Relaxed structures from a DFT study of a Si dangling bond (backed by three Si) near the interface of HfSiO4 on Si(001)

They can include metastable forms and reference structures, such as a clean host or a free molecule. Learned potentials proposed many of the starting structures, and made any amorphous part.

A reaction's end (H5Hf19O88Si123, charge +1), relaxed in r2SCAN:
235
Lattice="10.8885 0 0 0 10.8885 0 -1.2979 0.0441 32.6726" pbc="T T T"
O 9.254 1.439 0.134
O 1.211 3.943 0.055
O 3.59 6.81 0.07
Si 0.259 5.234 0.436
Si 4.773 5.716 0.392
Si 5.571 10.305 0.429
Si 7.567 8.95 0.485
Si 8.116 2.517 0.619
Si 10.389 0.393 0.683
Si 2.283 2.886 0.727
Si 2.542 7.925 0.701
H 7.418 7.399 0.942
Si 9.347 4.183 1.724
Si 6.495 1.261 1.763
Si 3.833 9.528 1.842
Si 3.833 4.136 1.914
Si 6.335 6.692 1.903
Si 9.26 9.634 1.925
Si 1.112 6.726 2.049
Si 1.064 1.436 2.052
Si 7.923 5.438 3.141
Si 2.476 0.004 3.231
Si 5.196 2.684 3.157
Si 10.579 8.162 3.229
Si 7.868 0.059 3.292
Si 10.597 2.863 3.295
Si 5.146 8.203 3.282
Si 2.512 5.44 3.384
Si 6.561 4.063 4.531
Si 3.814 1.387 4.584
Si 9.245 1.445 4.613
Si 9.201 6.828 4.583
Si 1.093 9.53 4.572
Si 6.534 9.553 4.635
Si 1.095 4.114 4.694
Si 3.847 6.83 4.687
Si 10.627 0.039 5.922
Si 5.155 0.03 5.967
Si 2.454 2.716 5.988
Si 7.894 2.767 5.98
Si 5.228 5.435 5.953
Si 10.59 5.495 5.972
Si 2.445 8.203 5.983
Si 7.876 8.174 5.982
Si 1.085 1.362 7.344
Si 6.528 1.392 7.315
Si 3.83 4.099 7.307
Si 9.251 4.124 7.348
Si 1.071 6.844 7.323
Si 3.8 9.565 7.349
Si 9.266 9.561 7.29
Si 6.54 6.804 7.359
Si 2.451 5.47 8.646
Si 2.442 0.022 8.723
Si 7.893 0.018 8.651
Si -0.276 2.744 8.693
Si 5.181 2.753 8.675
Si 7.901 5.464 8.731
Si -0.277 8.21 8.672
Si 5.16 8.182 8.698
Si 3.833 1.405 10.038
Si 9.223 1.375 10.033
Si 1.113 4.117 10.027
Si 3.777 6.82 10.049
Si 6.55 9.551 10.04
Si 6.518 4.097 10.073
Si 9.265 6.858 10.052
Si 1.073 9.533 10.065
Si 5.192 0.04 11.388
Si 7.855 2.704 11.424
Si 2.501 2.785 11.389
Si -0.245 5.492 11.375
Si 5.146 5.474 11.412
Si 2.426 8.169 11.436
Si 7.895 8.194 11.427
Si -0.312 10.898 11.382
Si 1.109 1.384 12.633
Si 9.252 4.12 12.665
Si 3.836 9.561 12.722
Si 3.834 4.126 12.832
Si 1.074 6.809 12.83
Si 6.5 6.835 12.768
Si 9.237 9.563 12.806
Si 6.493 1.358 12.851
Si -0.225 2.76 13.93
Si 2.445 0.045 14.006
Si 7.857 5.404 14.044
Si 5.172 8.249 14.144
Si 5.156 2.749 14.244
Si 2.472 5.479 14.208
Si -0.318 8.178 14.169
Si 7.853 10.868 14.215
Si 9.321 1.455 15.296
Si 1.056 4.041 15.42
Si 9.089 6.827 15.434
Si 1.154 9.57 15.404
Si 3.668 1.384 15.508
Si 6.605 4.079 15.577
Si 3.859 6.876 15.552
Si 6.523 9.5 15.687
Si -0.127 0.2 16.61
Si -0.498 5.306 16.586
Si 5.625 5.878 16.716
Si 8.358 2.972 16.795
Si 2.736 8.53 16.825
Si 4.897 10.793 16.826
Si 2.013 2.451 16.889
Si 7.32 7.549 16.886
O 9.362 4.207 17.251
O 0.901 1.279 17.377
O 3.849 9.642 17.522
H 9.98 10.337 17.623
O 0.322 6.189 17.671
O 5.351 0.823 18.11
O 8.196 2.043 18.095
H 5.251 5.522 18.107
O 2.066 8.215 18.285
O 2.374 2.994 18.369
O 7.622 7.545 18.498
Hf 0.568 7.175 19.313
O 3.136 0.648 19.613
Si 4.768 1.004 19.604
O -0.332 0.459 19.835
O 9.895 8.571 19.771
Hf 3.18 9.421 19.891
Hf 8.82 1.73 19.954
Hf 1.5 2.103 19.971
O 9.797 5.893 20.003
O -0.133 3.266 20.14
O 4.141 7.739 20.092
O 5.075 2.453 20.225
O 4.315 5.053 20.242
O 7.491 0.394 20.301
O 1.927 6.259 20.327
O 1.252 9.223 20.338
O 8.305 3.645 20.446
Hf 8.23 7.299 20.362
Si -0.248 9.851 20.505
O 5.182 10.541 20.471
Si 9.698 4.395 20.716
Si 3.499 6.375 20.732
Si 4.222 3.625 20.996
O 2.683 3.172 21.088
O 7.58 8.993 21.272
Si 6.603 10.367 21.438
O 7.027 6.232 21.652
O 1.368 0.954 21.882
O 9.315 1.668 22.108
O 3.149 9.761 22.052
O -0.645 9.912 22.068
O 9.942 4.736 22.292
O 3.606 6.572 22.315
O 9.278 7.366 22.349
O 4.884 3.888 22.489
O 5.717 9.247 22.608
Si 2.647 0.297 22.707
O 6.894 0.571 22.654
O 3.82 1.35 22.913
Si 7.998 1.673 23.12
Si 9.643 6.037 23.221
Hf 7.327 8.006 23.192
Hf -0.202 0.408 23.304
Hf 6.536 5.048 23.308
Hf 4.112 8.193 23.32
O 7.31 3.113 23.366
O 5.719 6.967 23.9
O 2.055 7.999 24.014
O 8.23 5.9 24.051
O 1.832 10.907 24.097
Hf 4.564 2.682 24.176
O 0.024 6.181 24.189
O 8.883 0.998 24.351
O 7.818 9.138 24.667
Si 1.327 6.819 24.877
O 5.673 1.317 25.01
O -0.25 10.026 24.953
O 5.607 4.39 25.16
O 2.434 5.671 25.207
O 3.945 9.207 25.17
O 3.007 3.114 25.319
Hf 1.713 9.438 25.704
Hf 8.842 10.324 25.785
Si 2.52 4.389 26.191
O 0.955 7.679 26.201
Si 5.898 1.107 26.571
Si 4.517 9.277 26.686
O 7.429 0.674 26.918
O -1.068 1.181 26.945
O 1.061 4.274 26.92
O 5.651 8.186 27.073
O 5.034 10.747 27.07
Hf 5.708 4.429 27.18
O 1.191 10.612 27.232
O 5.631 2.503 27.307
O 3.577 4.607 27.441
O 8.965 9.183 27.406
O 3.164 9.098 27.546
O 7.619 4.731 27.721
Si 0.195 0.773 27.809
O 1.122 2.013 28.383
O 5.177 6.148 28.633
Si 5.788 7.657 28.623
Hf 8.393 1.103 28.666
Hf 0.589 4.092 28.761
O 9.558 3.218 28.873
Si 8.457 8.901 28.9
Si 8.637 4.611 28.97
O -0.93 5.622 29.047
O 7.371 7.686 29.011
O 3.532 0.842 29.054
O -0.605 0.312 29.182
O 7.828 10.275 29.476
Si 2.302 1.694 29.56
O 5.24 3.807 29.552
O 1.612 5.716 29.628
O 4.896 8.56 29.61
Hf 3.33 9.768 29.622
Hf 3.673 5.038 29.656
O 7.175 2.078 29.797
O -1.1 8.516 29.817
O 2.398 3.307 29.879
O 1.598 8.767 29.913
O 7.717 4.566 30.318
Si 6.547 3.41 30.421
Hf 0.165 7.016 30.36
O 1.567 0.669 30.596
Hf 0.187 10.102 30.717
O 3.973 5.37 31.572
O 3.831 10.276 31.555
O -0.954 6.108 31.712
H 6.654 8.566 31.787
O 6.12 3.213 31.965
O 0.401 8.426 32.047
O -1.025 10.794 32.055
H 1.699 2.227 32.316

A reaction's end (H5Hf19O88Si123, charge +1), relaxed in r2SCAN:
235
Lattice="10.8885 0 0 0 10.8885 0 -1.2979 0.0441 32.6726" pbc="T T T"
O 9.272 1.439 0.146
O 1.222 3.947 0.052
O 3.606 6.829 0.073
Si 0.261 5.23 0.436
Si 4.816 5.761 0.413
Si 5.562 10.316 0.417
Si 7.174 8.543 0.476
Si 8.126 2.518 0.62
Si 10.444 0.438 0.681
Si 2.313 2.908 0.724
Si 2.549 7.935 0.7
H 8.724 8.84 0.885
Si 6.495 1.255 1.744
Si 9.35 4.189 1.724
Si 6.424 6.824 1.831
Si 3.832 9.532 1.849
Si 3.861 4.157 1.902
Si 1.127 6.722 2.046
Si 9.406 9.714 2.047
Si 1.1 1.467 2.068
Si 5.204 2.688 3.148
Si 7.921 5.481 3.096
Si 2.486 0.005 3.24
Si 7.814 0.022 3.282
Si 10.589 2.861 3.295
Si 10.63 8.138 3.289
Si 5.114 8.155 3.285
Si 2.515 5.426 3.385
Si 6.577 4.086 4.499
Si 3.825 1.392 4.585
Si 9.24 1.417 4.592
Si 9.197 6.814 4.59
Si 1.122 9.54 4.608
Si 6.495 9.513 4.636
Si 1.091 4.106 4.695
Si 3.825 6.823 4.704
Si 10.622 0.034 5.93
Si 5.229 5.428 5.945
Si 5.156 0.027 5.969
Si 2.455 2.713 5.989
Si 7.889 2.761 5.952
Si 10.59 5.487 5.977
Si 2.447 8.194 6.013
Si 7.872 8.168 5.982
Si 1.085 1.361 7.345
Si 6.529 1.393 7.308
Si 3.832 4.096 7.305
Si 9.249 4.107 7.339
Si 1.061 6.839 7.336
Si 9.26 9.555 7.292
Si 6.537 6.795 7.357
Si 3.807 9.562 7.36
Si 7.892 0.018 8.649
Si 2.452 5.466 8.648
Si 2.439 0.017 8.725
Si -0.276 2.739 8.694
Si 5.18 2.748 8.673
Si 7.9 5.451 8.725
Si -0.286 8.205 8.679
Si 5.165 8.176 8.703
Si 3.832 1.401 10.038
Si 9.223 1.371 10.034
Si 1.113 4.113 10.028
Si 6.552 9.549 10.041
Si 6.516 4.091 10.073
Si 3.777 6.816 10.05
Si 9.259 6.848 10.052
Si 1.07 9.528 10.068
Si 5.19 0.035 11.388
Si 7.854 2.699 11.424
Si 2.5 2.78 11.39
Si -0.246 5.487 11.376
Si 5.146 5.47 11.412
Si 2.425 8.165 11.437
Si 7.894 8.188 11.428
Si -0.313 10.894 11.384
Si 1.108 1.38 12.634
Si 9.251 4.116 12.665
Si 3.835 9.557 12.723
Si 3.834 4.122 12.832
Si 1.073 6.805 12.83
Si 6.497 6.831 12.77
Si 9.236 9.557 12.806
Si 6.492 1.354 12.851
Si -0.226 2.756 13.93
Si 2.444 0.042 14.007
Si 7.856 5.401 14.044
Si 5.17 8.245 14.145
Si 5.155 2.745 14.244
Si 2.471 5.475 14.209
Si -0.318 8.173 14.171
Si 7.852 10.863 14.214
Si 9.32 1.45 15.295
Si 1.054 4.038 15.42
Si 9.088 6.823 15.435
Si 1.153 9.567 15.405
Si 3.667 1.381 15.508
Si 6.604 4.076 15.577
Si 3.857 6.872 15.553
Si 6.522 9.497 15.688
Si -0.129 0.196 16.611
Si -0.499 5.303 16.587
Si 5.624 5.875 16.717
Si 8.357 2.969 16.794
Si 2.735 8.527 16.826
Si 4.896 10.791 16.827
Si 2.012 2.448 16.889
Si 7.319 7.546 16.887
O 9.361 4.203 17.25
O 0.899 1.277 17.376
O 3.848 9.64 17.523
H 9.979 10.334 17.623
O 0.321 6.186 17.672
O 5.35 0.822 18.11
O 8.194 2.04 18.094
H 5.251 5.518 18.108
O 2.066 8.213 18.286
O 2.372 2.992 18.368
O 7.621 7.544 18.499
Hf 0.567 7.173 19.314
O 3.135 0.647 19.614
Si 4.767 1.004 19.605
O -0.333 0.458 19.835
O 9.894 8.57 19.771
Hf 3.179 9.421 19.891
Hf 8.819 1.729 19.954
Hf 1.499 2.103 19.971
O 9.796 5.892 20.003
O -0.134 3.266 20.141
O 4.138 7.738 20.096
O 5.074 2.452 20.225
O 4.314 5.053 20.243
O 7.49 0.393 20.301
O 1.925 6.257 20.327
O 1.251 9.222 20.339
O 8.304 3.644 20.445
Hf 8.229 7.298 20.363
Si -0.249 9.85 20.505
O 5.182 10.541 20.471
Si 9.696 4.394 20.716
Si 3.497 6.374 20.735
Si 4.222 3.625 20.997
O 2.682 3.172 21.088
O 7.58 8.993 21.272
Si 6.602 10.367 21.438
O 7.027 6.231 21.653
O 1.366 0.955 21.881
O 9.314 1.669 22.107
O 3.149 9.763 22.051
O -0.645 9.912 22.069
O 9.94 4.735 22.292
O 3.601 6.569 22.317
O 9.277 7.365 22.349
O 4.883 3.888 22.49
O 5.716 9.247 22.606
Si 2.646 0.299 22.707
O 6.892 0.572 22.654
O 3.818 1.353 22.913
Si 7.996 1.674 23.118
Si 9.643 6.037 23.221
Hf 7.326 8.006 23.193
Hf -0.204 0.409 23.304
Hf 6.535 5.048 23.31
Hf 4.111 8.193 23.317
O 7.31 3.114 23.366
O 5.717 6.967 23.899
O 2.054 8.003 24.014
O 8.229 5.901 24.052
O 1.831 10.909 24.097
Hf 4.559 2.684 24.179
O 0.025 6.182 24.187
O 8.882 1 24.35
O 7.817 9.139 24.667
Si 1.326 6.823 24.876
O 5.665 1.317 25.012
O -0.25 10.03 24.954
O 5.604 4.39 25.162
O 2.435 5.677 25.208
O 3.948 9.212 25.163
O 3.002 3.119 25.322
Hf 1.712 9.441 25.704
Hf 8.841 10.326 25.784
Si 2.519 4.396 26.194
O 0.951 7.684 26.199
Si 5.895 1.107 26.573
Si 4.519 9.276 26.678
O 7.429 0.681 26.915
O -1.069 1.185 26.942
O 1.058 4.285 26.92
O 5.645 8.176 27.065
O 5.042 10.74 27.074
Hf 5.701 4.429 27.183
O 1.192 10.617 27.233
O 5.625 2.503 27.31
O 3.576 4.613 27.443
O 8.963 9.187 27.406
O 3.16 9.101 27.532
O 7.614 4.733 27.724
Si 0.195 0.78 27.807
O 1.12 2.022 28.378
O 5.176 6.151 28.642
Si 5.785 7.66 28.619
Hf 8.392 1.107 28.663
Hf 0.588 4.1 28.761
O 9.557 3.222 28.873
Si 8.454 8.906 28.9
O 3.531 0.855 29.04
Si 8.633 4.614 28.971
O -0.935 5.627 29.049
O 7.367 7.692 29.01
O -0.605 0.318 29.18
O 7.829 10.28 29.476
Si 2.302 1.704 29.553
O 5.236 3.808 29.557
O 1.609 5.722 29.632
O 4.891 8.573 29.596
Hf 3.327 9.782 29.606
Hf 3.674 5.046 29.673
O 7.175 2.082 29.794
O -1.102 8.519 29.817
O 2.394 3.314 29.881
O 1.599 8.774 29.904
O 7.715 4.568 30.32
Si 6.546 3.411 30.421
Hf 0.161 7.016 30.363
O 1.569 0.673 30.585
Hf 0.194 10.101 30.706
O 3.82 10.292 31.54
O 3.979 5.39 31.579
O -0.958 6.109 31.715
H 6.352 8.216 31.791
O 6.127 3.204 31.966
O 0.403 8.426 32.043
O -1.007 10.793 32.06
H 1.704 2.223 32.315

A reaction's end (H5Hf19O88Si123, charge +1), relaxed in r2SCAN:
235
Lattice="10.8885 0 0 0 10.8885 0 -1.2979 0.0441 32.6726" pbc="T T T"
O 9.241 1.444 0.131
O 1.204 3.946 0.052
O 3.581 6.827 0.058
Si 0.249 5.233 0.442
Si 4.798 5.768 0.397
Si 5.55 10.345 0.472
Si 8.108 2.527 0.618
Si 10.371 0.391 0.661
Si 2.283 2.895 0.727
Si 2.532 7.931 0.711
Si 7.314 8.775 0.958
Si 9.334 4.193 1.727
Si 6.483 1.287 1.771
Si 6.427 6.816 1.806
Si 3.842 4.159 1.893
Si 3.804 9.541 1.855
Si 9.261 9.6 1.9
Si 1.048 1.434 2.04
Si 1.105 6.725 2.056
Si 7.904 5.481 3.104
Si 2.453 0.012 3.239
Si 5.184 2.709 3.159
Si 10.577 8.16 3.242
Si 7.84 0.039 3.277
Si 10.582 2.86 3.285
Si 5.117 8.177 3.276
Si 2.506 5.433 3.381
Si 6.562 4.093 4.51
Si 3.802 1.397 4.579
Si 9.235 1.433 4.599
Si 9.188 6.825 4.578
Si 1.082 9.535 4.582
Si 6.497 9.543 4.629
Si 1.081 4.11 4.686
Si 3.824 6.828 4.694
Si 10.611 0.038 5.925
Si 5.22 5.439 5.949
Si 5.14 0.037 5.964
Si 2.441 2.719 5.987
Si 7.878 2.769 5.955
Si 10.578 5.494 5.965
Si 2.43 8.204 5.989
Si 7.86 8.177 5.972
Si 1.073 1.365 7.342
Si 6.516 1.399 7.306
Si 3.819 4.103 7.303
Si 9.24 4.118 7.335
Si 1.055 6.843 7.322
Si 3.789 9.568 7.348
Si 9.247 9.561 7.287
Si 6.528 6.809 7.355
Si 7.879 0.023 8.646
Si 2.441 5.473 8.643
Si 2.429 0.023 8.72
Si -0.287 2.746 8.689
Si 5.17 2.756 8.67
Si 7.891 5.462 8.721
Si -0.293 8.21 8.668
Si 5.15 8.186 8.696
Si 3.823 1.407 10.034
Si 9.211 1.377 10.029
Si 1.103 4.119 10.024
Si 3.767 6.823 10.046
Si 9.253 6.856 10.047
Si 6.539 9.555 10.038
Si 6.507 4.099 10.069
Si 1.06 9.533 10.061
Si 5.181 0.043 11.386
Si 7.845 2.707 11.421
Si 2.491 2.787 11.385
Si -0.255 5.494 11.372
Si 5.137 5.477 11.408
Si 2.416 8.172 11.433
Si 7.885 8.195 11.423
Si -0.322 10.9 11.379
Si 1.1 1.385 12.63
Si 9.243 4.122 12.662
Si 3.826 9.563 12.719
Si 6.484 1.361 12.848
Si 3.826 4.128 12.828
Si 1.065 6.811 12.827
Si 6.491 6.837 12.766
Si 9.228 9.564 12.803
Si -0.234 2.762 13.927
Si 2.436 0.048 14.004
Si 7.85 5.407 14.043
Si 5.164 8.252 14.141
Si 5.149 2.752 14.241
Si 2.465 5.481 14.205
Si -0.325 8.181 14.168
Si 7.845 10.87 14.212
Si 9.314 1.456 15.294
Si 1.049 4.044 15.417
Si 9.083 6.829 15.433
Si 1.147 9.574 15.402
Si 3.662 1.386 15.505
Si 3.852 6.878 15.55
Si 6.598 4.082 15.575
Si 6.517 9.502 15.685
Si -0.133 0.204 16.61
Si -0.504 5.308 16.585
Si 5.618 5.881 16.715
Si 8.352 2.975 16.793
Si 2.73 8.533 16.821
Si 4.891 10.796 16.824
Si 2.009 2.454 16.885
Si 7.315 7.551 16.886
O 9.356 4.209 17.25
O 0.896 1.284 17.378
O 3.842 9.646 17.523
H 9.975 10.342 17.624
O 0.318 6.187 17.673
O 5.349 0.824 18.109
O 8.191 2.048 18.096
H 5.246 5.524 18.105
O 2.062 8.216 18.282
O 2.373 2.997 18.365
O 7.619 7.547 18.499
Hf 0.569 7.175 19.312
O 3.136 0.65 19.615
Si 4.769 1.006 19.604
O -0.332 0.462 19.834
O 9.895 8.572 19.77
Hf 3.18 9.422 19.884
Hf 8.82 1.734 19.951
Hf 1.501 2.106 19.965
O 9.796 5.895 20.005
O -0.133 3.268 20.14
O 4.143 7.74 20.079
O 5.077 2.454 20.226
O 4.317 5.054 20.242
O 7.495 0.395 20.302
O 1.931 6.263 20.328
O 1.253 9.226 20.337
O 8.305 3.648 20.449
Hf 8.23 7.301 20.36
Si -0.247 9.853 20.501
O 5.185 10.544 20.472
Si 9.698 4.397 20.718
Si 3.504 6.38 20.727
Si 4.223 3.627 20.997
O 2.684 3.173 21.085
O 7.578 8.994 21.273
Si 6.605 10.371 21.438
O 7.027 6.236 21.655
O 1.371 0.957 21.879
O 3.153 9.761 22.05
O 9.318 1.672 22.108
O -0.644 9.915 22.065
O 9.944 4.738 22.293
O 3.617 6.583 22.309
O 9.279 7.368 22.352
O 4.885 3.889 22.49
O 5.717 9.25 22.614
Si 2.651 0.298 22.701
O 6.898 0.573 22.654
O 3.825 1.349 22.916
Si 8 1.675 23.12
Si 9.644 6.039 23.223
Hf 7.328 8.008 23.192
Hf -0.199 0.413 23.296
Hf 6.537 5.051 23.309
Hf 4.115 8.195 23.327
O 7.31 3.114 23.365
O 5.72 6.97 23.906
O 2.053 7.992 24.006
O 8.231 5.901 24.053
O 1.835 10.905 24.09
Hf 4.579 2.678 24.176
O 0.023 6.181 24.194
O 8.888 1.001 24.352
O 7.822 9.14 24.667
Si 1.331 6.813 24.876
O -0.244 10.024 24.947
O 5.697 1.318 25.008
O 5.616 4.392 25.162
O 2.436 5.663 25.206
O 3.93 9.189 25.199
O 3.024 3.11 25.322
Hf 1.705 9.438 25.687
Hf 8.848 10.325 25.782
Si 2.533 4.384 26.194
O 0.968 7.677 26.202
Si 5.911 1.107 26.571
Si 4.522 9.278 26.708
O 7.439 0.667 26.929
O 1.076 4.261 26.929
O -1.049 1.169 26.95
O 5.677 8.206 27.092
O 5.031 10.756 27.062
Hf 5.72 4.429 27.183
O 1.223 10.613 27.22
O 5.641 2.503 27.305
O 3.591 4.611 27.44
O 8.988 9.172 27.394
O 3.201 9.08 27.608
O 7.635 4.722 27.726
Si 0.219 0.761 27.811
O 1.143 1.997 28.399
O 5.191 6.153 28.633
Si 5.818 7.653 28.631
Hf 8.413 1.091 28.674
Hf 0.606 4.079 28.77
O 9.572 3.201 28.879
Si 8.489 8.886 28.889
Si 8.652 4.596 28.975
O 7.404 7.668 29.011
O 3.554 0.827 29.08
O -0.914 5.605 29.059
O -0.579 0.291 29.18
O 5.254 3.807 29.544
O 7.854 10.254 29.474
Si 2.322 1.683 29.579
O 1.623 5.705 29.635
Hf 3.686 5.037 29.664
O 4.96 8.553 29.661
Hf 3.362 9.755 29.652
O 7.182 2.065 29.792
O -1.068 8.501 29.806
O 2.418 3.298 29.889
O 1.632 8.761 29.951
O 7.73 4.55 30.322
Si 6.555 3.398 30.418
Hf 0.18 7.002 30.382
O 1.592 0.655 30.618
Hf 0.203 10.093 30.728
H 6.147 8.56 31.505
O 3.981 5.404 31.567
O 3.908 10.255 31.577
O -0.967 6.111 31.718
H 6.782 8.306 31.874
O 6.113 3.207 31.957
O -1.046 10.798 32.029
O 0.378 8.428 32.06
H 1.688 2.231 32.312

A reaction's end (H5Hf19O88Si123, charge +1), relaxed in HSE06:
235
Lattice="10.8885 0 0 0 10.8885 0 -1.2979 0.0441 32.6726" pbc="T T T"
O 1.199 3.939 0.095
O 3.597 6.813 0.107
O 9.255 1.427 0.163
Si 4.773 5.713 0.411
Si 0.253 5.231 0.461
Si 7.545 8.939 0.533
Si 5.557 10.301 0.458
Si 8.119 2.508 0.632
Si 10.386 0.381 0.709
Si 2.537 7.92 0.719
Si 2.275 2.885 0.756
H 7.434 7.378 0.961
Si 9.342 4.178 1.741
Si 6.495 1.257 1.778
Si 3.831 4.135 1.931
Si 6.336 6.697 1.92
Si 3.822 9.524 1.865
Si 9.252 9.631 1.955
Si 1.057 1.432 2.076
Si 1.107 6.725 2.067
Si 5.195 2.682 3.169
Si 7.92 5.435 3.155
Si 10.574 8.158 3.249
Si 7.864 0.06 3.311
Si 10.592 2.863 3.311
Si 5.144 8.207 3.297
Si 2.471 10.89 3.252
Si 2.512 5.44 3.398
Si 6.56 4.06 4.541
Si 3.814 1.385 4.595
Si 9.242 1.446 4.628
Si 9.198 6.823 4.596
Si 1.089 9.527 4.587
Si 6.532 9.554 4.649
Si 1.094 4.113 4.704
Si 3.847 6.83 4.698
Si 10.624 0.037 5.93
Si 5.153 0.03 5.977
Si 2.453 2.715 5.995
Si 7.892 2.767 5.99
Si 5.228 5.432 5.959
Si 10.588 5.493 5.98
Si 2.444 8.201 5.991
Si 7.874 8.172 5.99
Si 1.084 1.361 7.347
Si 6.526 1.391 7.321
Si 3.829 4.098 7.31
Si 1.07 6.843 7.328
Si 9.264 9.559 7.293
Si 9.25 4.123 7.354
Si 6.538 6.802 7.363
Si 3.798 9.564 7.354
Si 2.451 5.469 8.645
Si 2.439 0.021 8.723
Si 7.892 0.016 8.651
Si -0.276 2.742 8.692
Si 5.179 2.753 8.675
Si 7.9 5.463 8.732
Si -0.278 8.209 8.671
Si 5.159 8.18 8.698
Si 3.831 1.405 10.034
Si 9.222 1.374 10.029
Si 1.114 4.115 10.022
Si 3.776 6.819 10.045
Si 9.265 6.858 10.047
Si 6.55 9.549 10.036
Si 6.517 4.095 10.071
Si 1.072 9.532 10.063
Si 5.192 0.039 11.377
Si 7.855 2.701 11.417
Si 2.501 2.785 11.383
Si -0.244 5.49 11.364
Si 5.146 5.474 11.404
Si 2.427 8.169 11.429
Si 7.895 8.193 11.419
Si -0.313 10.898 11.376
Si 1.109 1.384 12.623
Si 9.253 4.12 12.651
Si 3.839 9.561 12.709
Si 6.491 1.356 12.839
Si 3.836 4.126 12.821
Si 1.075 6.805 12.816
Si 6.5 6.835 12.757
Si 9.235 9.562 12.795
Si -0.227 2.761 13.915
Si 2.45 0.046 13.989
Si 7.858 5.404 14.027
Si -0.317 8.174 14.148
Si 5.175 8.25 14.127
Si 5.159 2.75 14.229
Si 2.474 5.479 14.193
Si 7.848 10.864 14.2
Si 9.314 1.453 15.273
Si 1.057 4.043 15.401
Si 9.089 6.827 15.413
Si 1.157 9.564 15.373
Si 3.673 1.387 15.49
Si 3.864 6.88 15.531
Si 6.611 4.079 15.557
Si 6.521 9.496 15.674
Si -0.128 0.193 16.568
Si -0.498 5.308 16.562
Si 5.631 5.881 16.689
Si 8.361 2.971 16.777
Si 2.739 8.534 16.804
Si 4.895 10.794 16.813
Si 2.008 2.444 16.863
Si 7.327 7.548 16.87
O 9.364 4.206 17.214
O 0.904 1.266 17.318
O 3.843 9.649 17.502
H 9.992 10.335 17.592
O 0.31 6.188 17.655
O 5.348 0.817 18.101
O 8.205 2.059 18.087
H 5.249 5.519 18.075
O 2.352 2.977 18.347
O 2.071 8.216 18.26
O 7.637 7.543 18.479
Hf 0.58 7.175 19.29
O 3.146 0.655 19.612
Si 4.777 1.009 19.597
O -0.334 0.46 19.821
O 9.909 8.569 19.76
Hf 8.822 1.736 19.947
Hf 3.189 9.428 19.879
Hf 1.515 2.116 19.975
O 9.808 5.896 20
O -0.125 3.267 20.145
O 4.145 7.745 20.063
O 5.08 2.46 20.211
O 4.332 5.064 20.24
O 7.49 0.407 20.301
O 1.944 6.266 20.302
Hf 8.24 7.304 20.348
O 1.261 9.231 20.312
O 8.321 3.652 20.443
Si -0.237 9.854 20.488
O 5.189 10.549 20.467
Si 9.71 4.4 20.713
Si 3.51 6.388 20.714
Si 4.239 3.635 20.989
O 2.701 3.187 21.078
O 7.581 8.996 21.259
Si 6.61 10.372 21.432
O 7.047 6.241 21.652
O 1.374 0.962 21.875
O 3.155 9.77 22.044
O -0.626 9.914 22.049
O 9.316 1.665 22.104
O 9.953 4.745 22.286
O 3.612 6.605 22.292
O 9.282 7.371 22.34
O 4.897 3.889 22.482
O 5.725 9.25 22.602
Si 2.648 0.302 22.7
O 6.904 0.567 22.653
O 3.81 1.358 22.922
Si 8.003 1.671 23.116
Si 9.651 6.046 23.21
Hf 7.335 8.009 23.179
Hf -0.202 0.406 23.292
Hf 6.552 5.049 23.302
Hf 4.122 8.202 23.324
O 7.317 3.109 23.361
O 5.728 6.968 23.883
O 8.241 5.905 24.042
O 2.07 7.995 24.024
O 1.825 10.904 24.081
Hf 4.562 2.692 24.176
O 0.032 6.191 24.175
O 8.891 0.997 24.345
O 7.838 9.126 24.663
Si 1.326 6.823 24.879
O -0.251 10.036 24.945
O 5.662 1.328 25.017
O 5.618 4.393 25.155
O 2.423 5.673 25.225
O 3.937 9.212 25.186
O 3.012 3.129 25.322
Hf 1.703 9.445 25.695
Hf 8.84 10.322 25.783
Si 2.521 4.392 26.203
O 0.944 7.69 26.191
Si 5.896 1.112 26.573
Si 4.502 9.291 26.702
O 7.423 0.669 26.916
O 1.07 4.264 26.936
O 9.81 1.176 26.96
O 5.627 8.193 27.088
O 5.028 10.758 27.075
Hf 5.711 4.434 27.178
O 1.183 10.627 27.214
O 5.643 2.51 27.307
O 3.584 4.609 27.446
O 8.961 9.192 27.414
O 3.154 9.118 27.564
O 7.619 4.732 27.729
Si 0.188 0.769 27.818
O 1.11 2.006 28.401
O 5.173 6.147 28.64
Si 5.775 7.658 28.633
Hf 8.388 1.096 28.668
Hf 0.583 4.086 28.771
O 9.552 3.214 28.875
Si 8.452 8.902 28.904
Si 8.632 4.602 28.976
O 7.357 7.697 29.01
O 3.515 0.835 29.083
O -0.935 5.609 29.064
O -0.608 0.302 29.187
O 7.831 10.274 29.485
Si 2.285 1.687 29.579
O 5.241 3.809 29.571
O 1.602 5.707 29.644
O 4.881 8.549 29.625
Hf 3.323 9.765 29.65
Hf 3.672 5.029 29.672
O 7.175 2.077 29.798
O -1.11 8.507 29.826
O 2.389 3.3 29.884
O 1.586 8.775 29.928
O 7.716 4.557 30.323
Si 6.55 3.402 30.43
Hf 0.152 7.007 30.377
O 1.55 0.668 30.616
Hf 0.171 10.096 30.732
O 3.958 5.367 31.589
O 3.828 10.269 31.585
O -0.952 6.099 31.736
H 6.635 8.557 31.836
O 6.134 3.2 31.974
O 0.405 8.414 32.058
O -1.026 10.775 32.089
H 1.68 2.23 32.336
